Relaxed structures: KTaO3/PbHf0.75Ti0.25O3 on YInO3(001)

Each layer is strained to the substrate's lattice, and an alloy is one ordered cell. In a superlattice, the layers' middles were held while the interfaces relaxed.

Bulk PbHf0.75Ti0.25O3, strained in its (001) plane, started from a⁻a⁻c⁺ tilts (PbHf0.75Ti0.25O3), relaxed in r2SCAN:
{"group": "P-1", "cell": {"a": 5.676, "b": 5.676, "c": 8.251, "alpha": 90.1, "beta": 90.3, "gamma": 90.0}, "sites": [["Hf", "1a", 0, 0, 0], ["Hf", "1b", 0, 0, 0.5], ["Hf", "1e", 0.5, 0.5, 0], ["O", "2i", 0.0305, 0.9677, 0.2504], ["O", "2i", 0.1919, 0.3084, 0.0011], ["O", "2i", 0.244, 0.7289, 0.5249], ["O", "2i", 0.2733, 0.2415, 0.4984], ["O", "2i", 0.3056, 0.8054, 0.9754], ["O", "2i", 0.4696, 0.5308, 0.2558], ["Pb", "2i", 0.0117, 0.5053, 0.2535], ["Pb", "2i", 0.4958, 0.9927, 0.2604], ["Ti", "1h", 0.5, 0.5, 0.5]]}

Bulk PbHf0.75Ti0.25O3, strained in its (001) plane, started from a⁻a⁻c⁻ tilts (PbHf0.75Ti0.25O3), relaxed in r2SCAN:
{"group": "P-1", "cell": {"a": 5.676, "b": 5.676, "c": 8.25, "alpha": 90.1, "beta": 90.3, "gamma": 90.0}, "sites": [["Hf", "1a", 0, 0, 0], ["Hf", "1b", 0, 0, 0.5], ["Hf", "1e", 0.5, 0.5, 0], ["O", "2i", 0.0303, 0.9676, 0.2504], ["O", "2i", 0.1919, 0.3085, 0.0012], ["O", "2i", 0.2441, 0.729, 0.5249], ["O", "2i", 0.2732, 0.2416, 0.4983], ["O", "2i", 0.3057, 0.8055, 0.9755], ["O", "2i", 0.4697, 0.5309, 0.2558], ["Pb", "2i", 0.0118, 0.5053, 0.2536], ["Pb", "2i", 0.4959, 0.9927, 0.2604], ["Ti", "1h", 0.5, 0.5, 0.5]]}

A superlattice of the two layers (10 Hf, 11 K, 72 O, 13 Pb, 11 Ta and 3 Ti atoms), relaxed in r2SCAN:
120
Lattice="5.676 0 0 0 5.676 0 -0.1383 -0.0449 48.7148" pbc="T T T"
Ta 0.004 0.018 0.017
K 2.854 0.021 1.99
O 2.819 2.818 2.028
K 0.004 2.857 1.993
O 0.046 5.662 1.975
Ta 0.011 0.062 4.002
O 1.42 1.396 3.997
O 4.272 1.394 3.976
Ta 2.843 2.904 3.971
O 1.425 4.243 3.997
O 4.267 4.242 3.976
K 2.843 0.015 5.979
O 2.846 2.827 5.983
K 0.002 2.853 5.979
O 0 5.667 5.974
Ta 0 0 7.964
O 1.419 1.419 7.964
O 4.257 1.419 7.964
Ta 2.838 2.838 7.964
O 1.419 4.257 7.964
O 4.257 4.257 7.964
O 0 0 9.955
K 2.838 0 9.955
K 0 2.838 9.955
O 2.838 2.838 9.955
Ta 0 0 11.946
O 1.419 1.419 11.946
O 4.257 1.419 11.946
Ta 2.838 2.838 11.946
O 1.419 4.257 11.946
O 4.257 4.257 11.946
O 0 0 13.937
K 2.838 0 13.937
K 0 2.838 13.937
O 2.838 2.838 13.937
Ta 0.064 0.001 15.918
O 1.4 1.416 15.922
O 4.24 1.421 15.926
Ta 2.901 2.84 15.925
O 1.401 4.259 15.917
O 4.24 4.254 15.922
O -0.012 -0.01 17.906
K 2.87 0.003 17.897
K 0.031 2.841 17.9
O 2.81 2.843 17.906
Ta 0.072 0.011 19.891
O 1.41 1.408 19.899
O 4.244 1.425 19.861
Ta 2.908 2.848 19.905
O 1.401 4.257 19.916
O 4.229 4.264 19.892
O 5.576 0.017 21.855
O 2.854 2.784 21.869
K 0.031 2.856 21.905
Pb 2.938 0.043 22.017
O 1.747 4.584 23.827
Hf 0.016 -0.004 23.973
O 3.952 1.117 23.997
Hf 2.839 2.838 24.013
O 1.125 1.715 24.074
O 4.526 3.989 24.087
O 0.157 5.561 26.04
Pb 0.08 2.826 26.054
O 2.639 3.035 26.099
Pb 2.782 5.523 26.119
O 4.271 1.575 27.928
Hf -0.037 -0.013 28.095
O 1.501 1.418 28.106
Ti 2.823 2.791 28.127
O 4.084 4.34 28.098
O 1.382 4.197 28.298
Pb 2.79 5.586 30.049
O 2.963 2.743 30.106
Pb 5.585 2.763 30.127
O 5.488 0.191 30.154
O 1.682 4.555 32.011
Hf -0.053 -0.017 32.214
O 1.036 1.733 32.223
Hf 2.785 2.821 32.214
O 4.534 3.908 32.204
O 3.887 1.087 32.416
Pb 0.003 2.847 34.305
O 2.601 2.992 34.324
O 0.109 5.472 34.279
Pb 2.75 5.613 34.362
O 4.218 1.515 36.133
Hf -0.074 -0.024 36.339
O 1.477 1.347 36.326
Ti 2.764 2.814 36.339
O 4.05 4.281 36.352
O 1.309 4.113 36.545
Pb 2.777 0.014 38.315
O 5.418 0.156 38.398
O 2.926 2.635 38.353
Pb 5.524 2.781 38.373
O 1.615 4.519 40.262
Hf 2.736 2.827 40.448
Hf -0.092 -0.02 40.462
O 0.997 1.71 40.45
O 4.491 3.889 40.468
O 3.833 1.065 40.626
O 0.015 5.458 42.534
Pb 2.757 0.191 42.621
O 2.568 2.761 42.573
Pb -0.05 2.924 42.552
O 4.101 1.373 44.446
Hf -0.113 -0.004 44.596
Ti 2.714 2.872 44.588
O 4.089 4.14 44.567
O 1.426 1.29 44.654
O 1.256 4.046 44.708
Pb 2.695 0.213 46.572
O 2.843 2.649 46.562
Pb 5.498 3.001 46.616
O 5.474 5.547 46.665
O 1.334 1.249 48.55
O 1.198 4.159 48.558
O 4.161 4.231 48.644
O 4.191 1.342 48.659
Hf 2.708 2.822 48.683
